Relaxed structures from a DFT study of these cases:
- methoxo(methyl)bis(methylcyclopentadienyl)hafnium adsorbed on a full inhibitor layer of 3-hexyne (bound by hexyne → C6H9* + ½ H2; 3.4 per nm²) on bare W(110)
- the reaction Hf(MeCp)2Me(OMe) → C14H19HfO* + H* (by C-H scission; Hf(MeCp)2Me(OMe) = methoxo(methyl)bis(methylcyclopentadienyl)hafnium) at a full inhibitor layer of 3-hexyne (bound by hexyne → C6H9* + ½ H2; 3.4 per nm²) on bare W(110)
- the reaction Hf(MeCp)2Me(OMe) → Hf(MeCp)2(OMe)* + Me* (Hf(MeCp)2Me(OMe) = methoxo(methyl)bis(methylcyclopentadienyl)hafnium) at a full inhibitor layer of 3-hexyne (bound by hexyne → C6H9* + ½ H2; 3.4 per nm²) on bare W(110)
- methoxo(methyl)bis(methylcyclopentadienyl)hafnium adsorbed on a full inhibitor layer of 3-hexyne (bound by hexyne → C6H9* + ½ H2; 3.4 per nm²), less one molecule per cell, on bare W(110)
- the reaction Hf(MeCp)2Me(OMe) → C14H19HfO* + H* (by C-H scission; Hf(MeCp)2Me(OMe) = methoxo(methyl)bis(methylcyclopentadienyl)hafnium) at a full inhibitor layer of 3-hexyne (bound by hexyne → C6H9* + ½ H2; 3.4 per nm²), less one molecule per cell, on bare W(110)
- the reaction Hf(MeCp)2Me(OMe) → Hf(MeCp)2(OMe)* + Me* (Hf(MeCp)2Me(OMe) = methoxo(methyl)bis(methylcyclopentadienyl)hafnium) at a full inhibitor layer of 3-hexyne (bound by hexyne → C6H9* + ½ H2; 3.4 per nm²), less one molecule per cell, on bare W(110)

They can include metastable forms and reference structures, such as a clean host or a free molecule. Learned potentials proposed many of the starting structures, and made any amorphous part.

A slab (C44H65HfOW84), relaxed in r2SCAN+rVV10 with the first 42 atoms held:
195
Lattice="12.9382 0 0 -5.9863 11.47 0 0 0 32.5" pbc="T T F"
W 3.862 0.273 6
W 11.586 0.819 6
W 6.373 1.365 6
W 1.159 1.912 6
W 8.883 2.458 6
W 3.669 3.004 6
W -1.545 3.55 6
W 6.179 4.096 6
W 0.965 4.643 6
W 8.69 5.189 6
W 3.476 5.735 6
W -1.738 6.281 6
W 5.986 6.827 6
W 0.772 7.374 6
W 8.497 7.92 6
W 3.283 8.466 6
W -1.931 9.012 6
W 5.793 9.558 6
W 0.579 10.104 6
W -4.635 10.651 6
W 3.09 11.197 6
W 0 0 8.235
W 7.724 0.546 8.235
W 2.51 1.092 8.235
W 10.235 1.639 8.235
W 5.021 2.185 8.235
W -0.193 2.731 8.235
W 7.531 3.277 8.235
W 2.317 3.823 8.235
W 10.042 4.37 8.235
W 4.828 4.916 8.235
W -0.386 5.462 8.235
W 7.338 6.008 8.235
W 2.124 6.554 8.235
W -3.09 7.101 8.235
W 4.635 7.647 8.235
W -0.579 8.193 8.235
W 7.145 8.739 8.235
W 1.931 9.285 8.235
W -3.283 9.832 8.235
W 4.441 10.378 8.235
W -0.772 10.924 8.235
W 8.517 7.915 10.443
W -4.638 10.645 10.434
W 3.85 0.293 10.476
W 11.562 0.801 10.495
W 6.363 1.361 10.471
W 1.155 1.917 10.483
W 8.882 2.434 10.461
W 3.673 3.026 10.454
W -1.541 3.554 10.474
W 6.172 4.083 10.484
W 0.973 4.655 10.491
W 8.689 5.172 10.463
W 3.474 5.739 10.464
W -1.734 6.293 10.454
W 5.991 6.822 10.482
W 0.776 7.375 10.474
W 3.303 8.472 10.515
W -1.924 9.026 10.485
W 5.81 9.561 10.463
W 0.577 10.1 10.48
W 3.071 11.185 10.484
W 2.519 1.099 12.616
W 10.037 4.368 12.596
W 7.36 6.001 12.646
W -3.098 7.064 12.63
W 7.125 8.734 12.619
W -3.308 9.841 12.634
W 0.06 0.039 12.7
W 7.734 0.528 12.664
W 10.204 1.68 12.66
W 4.979 2.184 12.736
W -0.204 2.738 12.676
W 7.542 3.278 12.657
W 2.332 3.826 12.675
W 4.842 4.943 12.669
W -0.42 5.447 12.672
W 2.16 6.58 12.739
W 4.658 7.656 12.69
W -0.584 8.18 12.668
W -0.766 10.971 12.744
W 1.881 9.275 12.764
W 4.464 10.384 12.767
C -1.621 9.549 14.097
C 6.228 10.153 14.147
C 9.393 0.42 14.242
C 5.838 3.536 14.167
C 0.597 3.995 14.218
C 6.637 4.711 14.233
C 1.234 5.266 14.157
C -2.382 8.357 14.175
C 2.838 10.582 14.224
C 5.556 8.904 14.26
C -0.912 10.48 14.938
C 6.835 11.203 14.931
C 5.148 2.543 14.962
C 1.786 6.319 14.977
H 2.955 8.677 15.118
C 2.328 9.559 15.083
H 1.056 7.08 15.242
H 0.036 10.065 15.221
H 10.496 1.927 15.304
H -0.236 2.375 15.35
H 3.373 3.701 15.265
H -3.233 6.751 15.31
H -4.165 10.341 15.272
H 12.106 0.402 15.399
H 5.794 1.804 15.424
H 7.531 6.271 15.404
C 9.749 1.147 15.53
H 8.038 2.457 15.486
C 0.241 3.346 15.547
C 7.261 5.215 15.535
C -2.784 7.736 15.504
H 8.223 4.697 15.634
H 4.7 7.449 15.575
C 5.431 8.258 15.632
H 3.547 0.315 15.664
H 3.696 5.642 15.743
C 3.956 2.946 15.795
H 6.388 7.762 15.817
C -4.909 10.94 15.801
H -1.568 4.482 15.886
H -3.582 8.344 15.949
H 3.289 2.106 15.989
H -0.818 7.013 15.984
H 1.552 0.412 16.085
H 1.177 3.109 16.068
C 2.751 6.047 16.102
C -1.63 11.179 16.053
H 10.239 0.448 16.215
C 8.563 1.824 16.205
C -0.658 4.2 16.427
C 1.7 9.806 16.439
C -1.623 7.567 16.47
H 4.357 9.904 16.548
H 1.14 10.735 16.508
H 5.024 0.359 16.622
H 7.85 1.098 16.594
H -0.145 5.116 16.722
H 2.958 6.969 16.652
H 1.037 8.988 16.732
H -5.165 10.419 16.734
H 4.239 3.368 16.769
C 6.464 5.035 16.818
H 2.342 5.329 16.824
H 5.483 5.506 16.76
H -1.226 8.531 16.786
C 5.121 9.177 16.808
H -2.068 10.465 16.764
H 8.897 2.456 17.032
H 6.321 3.976 17.035
H 5.998 9.73 17.137
H 2.489 9.854 17.2
H -0.94 3.664 17.337
H -1.933 7.011 17.357
H -0.35 1.435 17.523
H 7.004 5.483 17.656
H 4.76 8.596 17.66
H 1.658 3.382 18.227
H 10.089 0.922 18.384
C 12.319 0.889 18.416
H 2.122 1.06 18.472
H 9.871 3.761 18.758
C 11.005 0.619 18.867
H -3.794 10.85 18.992
H 1.504 4.903 19.127
H -0.96 5.566 19.071
C 1.791 0.365 19.244
C 1.598 3.815 19.235
C 0.3 0.325 19.336
H 2.544 3.605 19.748
C 10.069 3.653 19.816
O 0.529 3.294 19.948
C -1.31 5.713 20.094
H -1.951 6.6 20.102
C 5.118 11.367 20.078
H 2.243 0.673 20.19
H 8.822 1.893 20.396
C 6.492 11.19 20.364
Hf -0.953 2.21 20.525
C -2.053 4.52 20.59
C 9.501 2.681 20.684
H -0.441 5.922 20.72
H 4.293 11.022 20.685
H 6.897 10.687 21.228
C -2.066 4.033 21.91
C 10.015 2.901 21.972
H 0.882 1.202 22.429
C -0.101 1.671 22.541
H -1.506 4.447 22.735
H 9.808 2.312 22.853
H 12.217 0.977 23.118
H 0.037 2.566 23.155

A slab (C44H65HfOW84), relaxed in r2SCAN+rVV10 with the first 42 atoms held:
195
Lattice="12.9382 0 0 -5.9863 11.47 0 0 0 32.5" pbc="T T F"
W 3.862 0.273 6
W 11.586 0.819 6
W 6.373 1.365 6
W 1.159 1.912 6
W 8.883 2.458 6
W 3.669 3.004 6
W -1.545 3.55 6
W 6.179 4.096 6
W 0.965 4.643 6
W 8.69 5.189 6
W 3.476 5.735 6
W -1.738 6.281 6
W 5.986 6.827 6
W 0.772 7.374 6
W 8.497 7.92 6
W 3.283 8.466 6
W -1.931 9.012 6
W 5.793 9.558 6
W 0.579 10.104 6
W -4.635 10.651 6
W 3.09 11.197 6
W 0 0 8.235
W 7.724 0.546 8.235
W 2.51 1.092 8.235
W 10.235 1.639 8.235
W 5.021 2.185 8.235
W -0.193 2.731 8.235
W 7.531 3.277 8.235
W 2.317 3.823 8.235
W 10.042 4.37 8.235
W 4.828 4.916 8.235
W -0.386 5.462 8.235
W 7.338 6.008 8.235
W 2.124 6.554 8.235
W -3.09 7.101 8.235
W 4.635 7.647 8.235
W -0.579 8.193 8.235
W 7.145 8.739 8.235
W 1.931 9.285 8.235
W -3.283 9.832 8.235
W 4.441 10.378 8.235
W -0.772 10.924 8.235
W 8.517 7.916 10.443
W -4.638 10.645 10.435
W 3.851 0.292 10.477
W 11.562 0.8 10.495
W 6.364 1.361 10.471
W 1.156 1.916 10.484
W 8.882 2.434 10.46
W 3.673 3.026 10.454
W -1.54 3.554 10.473
W 6.173 4.083 10.483
W 0.974 4.654 10.491
W 8.689 5.172 10.463
W 3.474 5.739 10.464
W -1.735 6.294 10.452
W 5.99 6.822 10.482
W 0.777 7.374 10.474
W 3.302 8.472 10.514
W -1.924 9.026 10.486
W 5.81 9.561 10.463
W 0.577 10.099 10.48
W 3.07 11.184 10.484
W 2.519 1.098 12.616
W 10.037 4.368 12.595
W 7.36 6.003 12.646
W -3.098 7.065 12.631
W 7.124 8.734 12.62
W -3.309 9.839 12.636
W 0.06 0.037 12.703
W 7.734 0.529 12.665
W 10.205 1.68 12.659
W 4.98 2.185 12.735
W -0.202 2.735 12.675
W 7.542 3.279 12.657
W 2.331 3.826 12.678
W 4.842 4.943 12.668
W -0.42 5.447 12.668
W 2.162 6.58 12.739
W 4.657 7.656 12.688
W -0.587 8.18 12.669
W -0.767 10.97 12.745
W 1.879 9.275 12.764
W 4.462 10.384 12.767
C -1.625 9.549 14.1
C 9.391 0.419 14.242
C 5.84 3.538 14.165
C 0.591 3.995 14.219
C 6.64 4.713 14.231
C 1.228 5.266 14.152
C -2.383 8.354 14.183
C 6.224 10.152 14.15
C 2.839 10.58 14.224
C 5.551 8.903 14.258
C -0.925 10.488 14.938
C 6.822 11.208 14.933
C 5.145 2.549 14.96
C 1.769 6.321 14.977
H 2.94 8.675 15.12
C 2.322 9.563 15.084
H 1.035 7.085 15.224
H 0.021 10.079 15.235
H 10.527 1.9 15.301
H 3.389 3.734 15.259
H -3.171 6.73 15.342
H -4.186 10.346 15.315
H 12.086 0.409 15.385
H 5.789 1.81 15.426
H -0.159 2.367 15.403
H 7.536 6.271 15.406
C 9.761 1.14 15.53
H 8.063 2.471 15.49
C 7.261 5.216 15.536
C -2.773 7.739 15.522
H 3.537 0.346 15.628
C 0.221 3.384 15.564
H 8.22 4.695 15.642
H 4.67 7.449 15.558
C 5.414 8.246 15.624
C 3.95 2.959 15.786
H -1.715 4.334 15.75
H 3.657 5.64 15.795
H 6.362 7.734 15.806
C -4.93 10.966 15.818
H -3.603 8.318 15.944
H 3.262 2.132 15.959
H -0.762 7.165 16.031
C -1.655 11.203 16.036
H 1.531 0.446 16.074
C 2.709 6.06 16.126
H 10.234 0.431 16.216
C 8.6 1.851 16.212
H 1.14 3.266 16.152
C -0.793 4.216 16.332
C 1.694 9.824 16.436
H -0.393 5.212 16.52
C -1.618 7.646 16.507
H 1.156 10.768 16.498
H 4.996 0.379 16.612
H 7.888 1.148 16.645
H 4.35 9.889 16.555
H 5.467 5.503 16.74
H 2.915 6.99 16.663
H 1.01 9.024 16.729
H -2.116 10.5 16.744
H 4.228 3.36 16.769
C 6.451 5.04 16.812
H -1.301 8.631 16.846
C 5.115 9.16 16.805
H -5.196 10.479 16.767
H 2.278 5.36 16.855
H 8.973 2.501 17.009
H 6.312 3.981 17.035
H 5.996 9.71 17.128
H 2.481 9.855 17.201
H -1.027 3.762 17.297
H -1.9 7.053 17.38
H 12.043 1.536 17.462
H 6.978 5.498 17.653
H 4.761 8.576 17.659
H 9.746 4.696 18.208
C 12.004 0.973 18.383
H 1.614 2.075 18.417
H 2.149 0.391 18.453
H 9.85 0.417 18.548
H 0.216 5.422 18.798
C 10.847 0.395 18.961
C 1.583 1.152 18.999
C 0.174 0.715 19.227
C 9.791 5.12 19.213
H 8.612 2.429 19.256
H -2.234 5.709 19.291
H 8.946 5.807 19.319
O -0.23 3.629 19.697
C 0.313 4.909 19.763
H 2.098 1.334 19.944
H 1.38 4.852 20.007
C 9.115 2.793 20.139
C 5.247 11.248 20.172
C 9.733 4.061 20.264
C 6.637 11.454 20.337
Hf 11.548 2.281 20.475
H -0.174 5.527 20.53
H 4.596 10.726 20.857
H -5.709 11.116 21.173
C 9.215 2.117 21.385
H 8.826 1.136 21.606
C 10.248 4.146 21.578
H -2.129 4.977 21.981
H 0.859 1.895 22.133
C 9.919 2.955 22.272
C -0.185 2.121 22.374
H -0.194 3.079 22.906
H -0.524 1.358 23.081
H 10.18 2.725 23.292

A slab (C44H65HfOW84), relaxed in r2SCAN+rVV10 with the first 42 atoms held:
195
Lattice="12.9382 0 0 -5.9863 11.47 0 0 0 32.5" pbc="T T F"
W 3.862 0.273 6
W 11.586 0.819 6
W 6.373 1.365 6
W 1.159 1.912 6
W 8.883 2.458 6
W 3.669 3.004 6
W -1.545 3.55 6
W 6.179 4.096 6
W 0.965 4.643 6
W 8.69 5.189 6
W 3.476 5.735 6
W -1.738 6.281 6
W 5.986 6.827 6
W 0.772 7.374 6
W 8.497 7.92 6
W 3.283 8.466 6
W -1.931 9.012 6
W 5.793 9.558 6
W 0.579 10.104 6
W -4.635 10.651 6
W 3.09 11.197 6
W 0 0 8.235
W 7.724 0.546 8.235
W 2.51 1.092 8.235
W 10.235 1.639 8.235
W 5.021 2.185 8.235
W -0.193 2.731 8.235
W 7.531 3.277 8.235
W 2.317 3.823 8.235
W 10.042 4.37 8.235
W 4.828 4.916 8.235
W -0.386 5.462 8.235
W 7.338 6.008 8.235
W 2.124 6.554 8.235
W -3.09 7.101 8.235
W 4.635 7.647 8.235
W -0.579 8.193 8.235
W 7.145 8.739 8.235
W 1.931 9.285 8.235
W -3.283 9.832 8.235
W 4.441 10.378 8.235
W -0.772 10.924 8.235
W 8.88 2.433 10.447
W -1.741 6.307 10.436
W 8.517 7.922 10.443
W -4.631 10.659 10.446
W 3.861 0.286 10.478
W 11.56 0.795 10.483
W 6.363 1.36 10.473
W 1.158 1.925 10.497
W 3.661 3.018 10.488
W -1.544 3.559 10.454
W 6.167 4.086 10.485
W 0.974 4.662 10.48
W 8.691 5.177 10.456
W 3.464 5.722 10.486
W 5.989 6.82 10.48
W 0.782 7.377 10.468
W 3.302 8.462 10.518
W -1.923 9.031 10.481
W 5.809 9.562 10.463
W 0.583 10.096 10.471
W 3.068 11.177 10.481
W 10.201 1.67 12.636
W -0.26 2.746 12.622
W 7.584 3.293 12.64
W 10.039 4.38 12.576
W -0.413 5.468 12.615
W 7.364 6.014 12.636
W -3.099 7.085 12.626
W 7.123 8.741 12.612
W -3.3 9.852 12.643
W 0.041 0.041 12.714
W 7.747 0.515 12.652
W 2.515 1.076 12.678
W 5.081 2.158 12.726
W 4.85 4.916 12.692
W 4.659 7.647 12.682
W -0.584 8.195 12.66
W -0.776 10.961 12.731
W 2.305 3.743 12.808
W 2.172 6.54 12.754
W 1.895 9.257 12.774
W 4.462 10.377 12.769
C -1.55 9.519 14.136
C 5.856 3.582 14.155
C 0.376 4.098 14.206
C 6.705 4.722 14.226
C 1.173 5.281 14.158
C -2.378 8.371 14.199
C 6.196 10.15 14.152
C 2.817 10.594 14.245
C 9.407 0.414 14.253
C 5.566 8.874 14.252
C 2.406 2.284 14.623
H 3.054 1.375 14.709
C 5.486 2.475 14.985
C 1.839 6.231 15.004
C -0.949 10.528 14.958
C 6.83 11.165 14.962
H 1.474 2.054 15.116
H 3.056 8.685 15.1
C 2.341 9.497 15.053
H 0.089 10.315 15.127
H 2.956 3.02 15.213
H 10.713 4.053 15.222
H -4.196 10.252 15.243
H 10.821 1.594 15.337
H -3.114 6.708 15.331
H 1.224 7.06 15.346
H 6.925 0.894 15.383
H 9.201 2.164 15.425
H 7.701 6.183 15.437
H 12.119 0.359 15.468
C 9.79 1.246 15.476
H -0.289 2.521 15.525
H 4.546 2.592 15.511
H 3.654 5.19 15.533
H 5.011 7.2 15.459
C -2.785 7.739 15.525
C -0.136 3.607 15.558
C 7.318 5.165 15.557
C 5.586 8.123 15.579
H 8.217 4.551 15.706
H 6.626 7.796 15.691
C 6.552 1.819 15.829
C -4.94 10.794 15.831
H -3.67 8.261 15.909
H 7.41 2.481 15.961
C -1.445 4.269 15.962
H -1.334 5.348 16.02
C 2.855 5.765 16.014
H 4.083 0.691 16.084
H -0.764 7.307 16.148
H 1.53 0.213 16.242
C -1.633 11.109 16.169
H 0.626 3.786 16.33
C 1.608 9.591 16.38
H -2.539 10.56 16.424
H 3.311 6.62 16.523
H 0.834 8.829 16.479
C -1.682 7.719 16.575
H 1.148 10.558 16.572
H 5.501 5.618 16.672
H -5.225 10.148 16.676
H 6.173 1.578 16.827
H 2.41 5.13 16.794
C 6.443 5.088 16.803
C 9.641 0.65 16.868
H -1.79 3.895 16.931
H -1.455 8.719 16.938
C 5.174 8.827 16.862
H 4.122 9.093 16.86
H 5.751 9.736 17.023
H -0.956 11.031 17.028
H 4.229 11.205 16.986
H 8.598 0.434 17.092
H 6.212 4.057 17.064
H 2.316 9.427 17.203
H -1.972 7.1 17.427
H 4.043 3.379 17.537
H 9.994 1.37 17.61
H 6.967 5.539 17.65
H 0.353 5.91 17.658
H 5.353 8.162 17.712
H -0.623 1.781 17.763
H 3.839 0.855 18.434
C 3.957 3.08 18.572
H -4.877 11.391 18.604
H 3.791 5.839 18.673
C 0.65 5.902 18.71
C -0.296 1.644 18.785
H 1.443 6.646 18.843
C 3.849 1.743 19.046
H -1.629 4.139 19.025
O 1.091 4.63 19.075
C 0.624 0.655 19.229
H -0.213 6.198 19.316
Hf 1.7 2.883 19.567
C 4.078 5.442 19.646
C 3.942 3.957 19.682
H 5.115 5.735 19.83
C -0.718 2.403 19.903
H 10.204 3.119 19.945
C -1.715 3.514 19.914
H 3.457 5.918 20.408
C 3.762 1.791 20.451
C 0.784 0.807 20.619
H -1.578 4.153 20.787
C 3.767 3.157 20.851
C -0.007 1.914 21.038
H 3.673 0.941 21.11
H 1.417 0.208 21.254
H 3.756 3.524 21.868
H -0.134 2.26 22.054

A slab (C44H65HfOW84), relaxed in r2SCAN+rVV10 with the first 42 atoms held:
195
Lattice="12.9382 0 0 -5.9863 11.47 0 0 0 32.5" pbc="T T F"
W 3.862 0.273 6
W 11.586 0.819 6
W 6.373 1.365 6
W 1.159 1.912 6
W 8.883 2.458 6
W 3.669 3.004 6
W -1.545 3.55 6
W 6.179 4.096 6
W 0.965 4.643 6
W 8.69 5.189 6
W 3.476 5.735 6
W -1.738 6.281 6
W 5.986 6.827 6
W 0.772 7.374 6
W 8.497 7.92 6
W 3.283 8.466 6
W -1.931 9.012 6
W 5.793 9.558 6
W 0.579 10.104 6
W -4.635 10.651 6
W 3.09 11.197 6
W 0 0 8.235
W 7.724 0.546 8.235
W 2.51 1.092 8.235
W 10.235 1.639 8.235
W 5.021 2.185 8.235
W -0.193 2.731 8.235
W 7.531 3.277 8.235
W 2.317 3.823 8.235
W 10.042 4.37 8.235
W 4.828 4.916 8.235
W -0.386 5.462 8.235
W 7.338 6.008 8.235
W 2.124 6.554 8.235
W -3.09 7.101 8.235
W 4.635 7.647 8.235
W -0.579 8.193 8.235
W 7.145 8.739 8.235
W 1.931 9.285 8.235
W -3.283 9.832 8.235
W 4.441 10.378 8.235
W -0.772 10.924 8.235
W -1.743 6.306 10.438
W 8.515 7.922 10.447
W -4.629 10.656 10.445
W 3.861 0.284 10.476
W 11.558 0.796 10.484
W 6.366 1.36 10.476
W 1.157 1.925 10.494
W 8.881 2.438 10.459
W 3.66 3.016 10.481
W -1.547 3.558 10.457
W 6.168 4.086 10.482
W 0.97 4.662 10.475
W 8.689 5.178 10.462
W 3.459 5.723 10.476
W 5.987 6.82 10.481
W 0.779 7.377 10.465
W 3.306 8.463 10.515
W -1.923 9.03 10.484
W 5.812 9.561 10.461
W 0.584 10.097 10.473
W 3.072 11.183 10.482
W -0.261 2.746 12.62
W 10.039 4.383 12.589
W -0.411 5.466 12.616
W 7.36 6.02 12.639
W -3.095 7.083 12.628
W 7.121 8.737 12.626
W -3.298 9.851 12.649
W 0.056 0.036 12.703
W 7.752 0.524 12.659
W 2.52 1.075 12.67
W 10.2 1.67 12.657
W 5.083 2.152 12.714
W 7.584 3.301 12.659
W 4.838 4.915 12.668
W 2.175 6.543 12.74
W 4.662 7.646 12.682
W -0.583 8.191 12.66
W 1.881 9.265 12.749
W -0.76 10.955 12.741
W 2.299 3.745 12.796
W 4.475 10.377 12.763
C 5.818 3.577 14.147
C 1.185 5.283 14.148
C -1.585 9.533 14.125
C 0.386 4.1 14.205
C 6.615 4.751 14.196
C -2.363 8.351 14.202
C 6.224 10.16 14.166
C 2.838 10.558 14.235
C 9.427 0.378 14.263
C 5.534 8.911 14.263
C 2.438 2.328 14.602
H 3.08 1.41 14.662
C 6.897 11.184 14.94
C 5.489 2.457 14.975
C 1.87 6.216 15.002
H 2.869 8.583 14.965
C 2.303 9.502 15.04
C -0.912 10.489 14.965
H 1.51 2.101 15.104
H 10.841 1.626 15.241
H 3.009 3.037 15.205
H 10.754 4.008 15.197
H 0.087 10.153 15.178
H 7.366 6.437 15.252
H -4.249 10.065 15.286
H 12.228 0.422 15.434
H 7.556 2.237 15.407
H -3.101 6.709 15.372
H 1.263 7.041 15.37
H 4.964 7.234 15.429
H 6.684 0.723 15.487
C 9.915 1.101 15.514
H 4.571 2.524 15.545
H 3.716 5.198 15.49
C 6.969 5.442 15.503
C -2.725 7.727 15.545
H -0.228 2.529 15.563
C -0.105 3.618 15.57
C 5.221 8.282 15.608
C 6.616 1.786 15.715
H 9.223 1.911 15.747
H 8.812 4.367 15.824
C -4.831 10.855 15.769
H 1.81 0.245 15.872
H 4.043 0.652 16.028
C -1.431 4.245 15.959
H -1.353 5.326 16.024
H 6.038 5.629 16.05
C 2.888 5.711 15.994
H -3.565 8.28 15.977
H 4.309 8.739 16
H -0.685 7.244 16.076
C -1.577 11.106 16.176
H 0.656 3.841 16.33
H 7.295 8.225 16.282
C 7.972 4.742 16.41
C 1.707 9.62 16.425
C -1.572 7.683 16.539
H -2.421 10.508 16.524
H 3.304 6.533 16.582
H 0.916 8.888 16.597
H 4.626 10.79 16.561
H 2.454 4.999 16.715
C 6.295 8.376 16.687
H 1.309 10.608 16.655
C 10.143 0.278 16.78
H 6.527 1.899 16.803
H -5.083 10.521 16.783
H -1.799 3.856 16.913
H 7.522 3.904 16.941
H -1.306 8.682 16.882
H -0.852 11.149 16.995
H 8.358 5.446 17.153
H 2.491 9.415 17.168
H 6.275 9.352 17.171
H 9.202 0.089 17.294
H 0.934 1.478 17.407
H 4.76 4.097 17.386
H -1.839 7.081 17.412
H 10.797 0.823 17.468
H 6.12 7.618 17.454
H 0.931 6.528 17.862
H 4.631 1.523 18.122
C 4.67 3.736 18.402
C 0.914 1.711 18.46
H -0.592 3.355 18.597
H 4.266 6.473 18.716
C 4.618 2.37 18.793
H -0.252 5.692 18.885
C 0.755 6.129 18.867
C 0.077 2.671 19.098
O 1.729 5.184 19.187
H 2.376 0.269 19.323
Hf 2.419 3.397 19.388
C 1.65 1.053 19.478
C 4.616 4.54 19.567
C 4.681 6.029 19.621
H 0.785 6.964 19.577
H 5.717 6.367 19.719
C 4.523 2.322 20.196
C 0.314 2.635 20.489
H 4.118 6.419 20.47
C 1.307 1.645 20.722
C 4.476 3.66 20.681
H 4.445 1.428 20.796
H -0.619 4.458 21.133
C -0.362 3.473 21.524
H 1.698 1.368 21.69
H 4.441 3.961 21.719
H -1.289 2.998 21.856
H 0.272 3.61 22.402

A slab (C30H45W84), relaxed in r2SCAN+rVV10 with the first 42 atoms held:
159
Lattice="12.9382 0 0 -5.9863 11.47 0 0 0 25" pbc="T T F"
W 3.862 0.273 6
W 11.586 0.819 6
W 6.373 1.365 6
W 1.159 1.912 6
W 8.883 2.458 6
W 3.669 3.004 6
W -1.545 3.55 6
W 6.179 4.096 6
W 0.965 4.643 6
W 8.69 5.189 6
W 3.476 5.735 6
W -1.738 6.281 6
W 5.986 6.827 6
W 0.772 7.374 6
W 8.497 7.92 6
W 3.283 8.466 6
W -1.931 9.012 6
W 5.793 9.558 6
W 0.579 10.104 6
W -4.635 10.651 6
W 3.09 11.197 6
W 0 0 8.235
W 7.724 0.546 8.235
W 2.51 1.092 8.235
W 10.235 1.639 8.235
W 5.021 2.185 8.235
W -0.193 2.731 8.235
W 7.531 3.277 8.235
W 2.317 3.823 8.235
W 10.042 4.37 8.235
W 4.828 4.916 8.235
W -0.386 5.462 8.235
W 7.338 6.008 8.235
W 2.124 6.554 8.235
W -3.09 7.101 8.235
W 4.635 7.647 8.235
W -0.579 8.193 8.235
W 7.145 8.739 8.235
W 1.931 9.285 8.235
W -3.283 9.832 8.235
W 4.441 10.378 8.235
W -0.772 10.924 8.235
W 3.674 3.023 10.448
W 8.519 7.917 10.446
W -4.635 10.644 10.431
W 3.853 0.291 10.48
W 11.56 0.801 10.493
W 6.361 1.362 10.479
W 1.157 1.914 10.48
W 8.878 2.436 10.468
W -1.541 3.555 10.475
W 6.175 4.085 10.481
W 0.968 4.655 10.488
W 8.69 5.176 10.465
W 3.467 5.742 10.456
W -1.731 6.294 10.461
W 5.991 6.823 10.479
W 0.774 7.373 10.472
W 3.304 8.472 10.513
W -1.924 9.024 10.487
W 5.81 9.561 10.462
W 0.579 10.098 10.478
W 3.069 11.188 10.484
W 2.527 1.096 12.615
W 10.042 4.371 12.604
W 4.833 4.933 12.648
W 7.366 6.012 12.641
W -3.087 7.069 12.635
W 7.123 8.737 12.627
W -3.308 9.839 12.638
W 0.053 0.036 12.686
W 7.735 0.536 12.67
W 10.2 1.674 12.663
W 5.004 2.173 12.741
W -0.21 2.735 12.674
W 7.554 3.288 12.666
W 2.33 3.806 12.656
W -0.405 5.443 12.688
W 2.176 6.565 12.736
W 4.659 7.657 12.682
W -0.576 8.183 12.677
W -0.774 10.973 12.746
W 1.876 9.274 12.754
W 4.458 10.384 12.761
C 1.26 5.24 14.147
C -1.588 9.544 14.114
C 5.736 3.621 14.153
C 0.631 3.964 14.217
C 6.611 4.742 14.204
C -2.378 8.371 14.182
C 6.229 10.161 14.155
C 2.838 10.564 14.241
C 9.399 0.397 14.269
C 5.527 8.922 14.258
C 6.807 11.254 14.905
C 5.282 2.562 15.003
C 1.948 6.186 14.991
H 2.854 8.592 14.978
C 2.292 9.516 15.043
C -0.971 10.524 14.965
H 0.018 10.212 15.249
H 12.065 0.456 15.339
H 10.666 1.789 15.287
H 7.29 6.441 15.29
H -3.265 6.784 15.316
H -4.231 10.37 15.332
H -0.111 2.332 15.394
H 1.31 6.977 15.381
H 5.041 7.232 15.449
C 9.804 1.148 15.533
H 4.304 2.694 15.457
H 3.712 5.048 15.527
C 7.018 5.4 15.516
C -2.768 7.745 15.51
H 7.3 2.329 15.609
C 0.345 3.314 15.564
H 8.996 4.517 15.583
C 5.251 8.293 15.611
H 6.419 0.828 15.655
H 1.626 0.597 15.782
H 3.698 0.59 15.769
H 9.016 1.866 15.759
C -4.903 11.12 15.753
C 6.333 1.894 15.853
H -0.791 6.994 15.903
H 1.307 3.108 16.05
H -1.47 4.421 15.953
C 2.945 5.67 16
H -3.522 8.378 15.991
H 4.327 8.715 16.017
C -1.748 11.17 16.088
H 6.134 5.457 16.164
H 7.34 8.306 16.223
C 8.184 4.77 16.274
C -1.583 7.526 16.436
C 1.683 9.645 16.42
C -0.546 4.148 16.472
H 3.441 6.488 16.525
H -2.474 10.476 16.519
H 0.902 8.903 16.594
H 1.273 10.633 16.634
H 4.605 10.853 16.552
C 6.35 8.452 16.656
C 10.102 0.327 16.789
H 7.891 3.863 16.799
H -0.044 5.069 16.77
H 2.451 5.058 16.767
H -1.184 8.48 16.781
H -5.121 10.84 16.792
H 6.151 2.04 16.924
H -1.076 11.462 16.895
H 8.572 5.474 17.014
H 6.327 9.448 17.096
H 2.464 9.458 17.168
H 9.184 0.105 17.331
H -1.868 6.933 17.308
H -0.808 3.592 17.376
H 10.758 0.887 17.459
H 6.215 7.724 17.459
